Relaxed point defects in MoCu2Te4 (I-42m)

Each is one defect in a periodic cell, named by the atoms that it adds and removes. Nearby atoms may have rearranged, and its site needn't be the most stable one. Unless it was free, the lattice is the bulk crystal's, which may come from another functional.

One Cu vacancy (Cu17Mo9Te36), relaxed in r2SCAN:
62
Lattice="0 0 12.1487 8.6684 8.6684 -6.0743 -8.6684 8.6684 6.0743" pbc="T T T"
Te 4.347 7.227 -1.56
Mo 0 5.813 0
Cu 2.88 5.804 0.001
Mo 5.778 5.783 0.005
Cu 0 8.679 0
Cu 5.789 8.67 0.002
Mo 0 11.558 0
Cu 2.897 11.558 0
Cu 0 14.436 0
Mo 0 17.303 0
Te 1.408 1.45 1.482
Te -1.408 4.328 1.482
Te 4.326 4.342 1.554
Te 7.223 7.222 1.571
Te 1.451 7.251 1.577
Te -1.446 10.119 1.559
Te 4.348 10.119 1.566
Te 1.446 12.997 1.559
Te -1.451 15.864 1.577
Te -1.444 1.447 4.51
Te -4.321 4.328 4.509
Te 1.444 4.332 4.51
Te -1.446 7.225 4.503
Te 4.321 7.22 4.514
Te -4.342 10.105 4.52
Te 1.45 10.109 4.518
Te -1.45 13.007 4.518
Mo -2.882 2.889 6.074
Cu 0 2.889 6.074
Mo 2.882 2.889 6.074
Cu -2.879 5.777 6.072
Cu 2.879 5.777 6.077
Cu -5.788 8.643 6.074
Cu 5.788 8.643 6.075
Mo -2.89 8.664 6.07
Cu 0 8.663 6.074
Mo 2.89 8.664 6.079
Cu -2.897 11.558 6.074
Cu 2.897 11.558 6.074
Cu 0 14.453 6.074
Te 1.444 1.447 7.639
Te -1.444 4.332 7.639
Te 4.321 4.328 7.64
Te -4.321 7.22 7.634
Te 1.446 7.225 7.645
Te -1.45 10.109 7.631
Te 4.342 10.105 7.628
Te 1.45 13.007 7.631
Te -4.326 4.342 10.595
Te -7.223 7.222 10.578
Te -1.451 7.251 10.572
Te -4.348 10.119 10.583
Te 1.446 10.119 10.589
Te -1.446 12.997 10.589
Te 1.451 15.864 10.572
Te -1.408 1.45 10.667
Te 1.408 4.328 10.667
Mo -5.778 5.783 12.144
Cu -2.88 5.804 12.148
Cu -5.789 8.67 12.146
Cu -2.897 11.558 12.149
Te -4.347 7.227 13.709
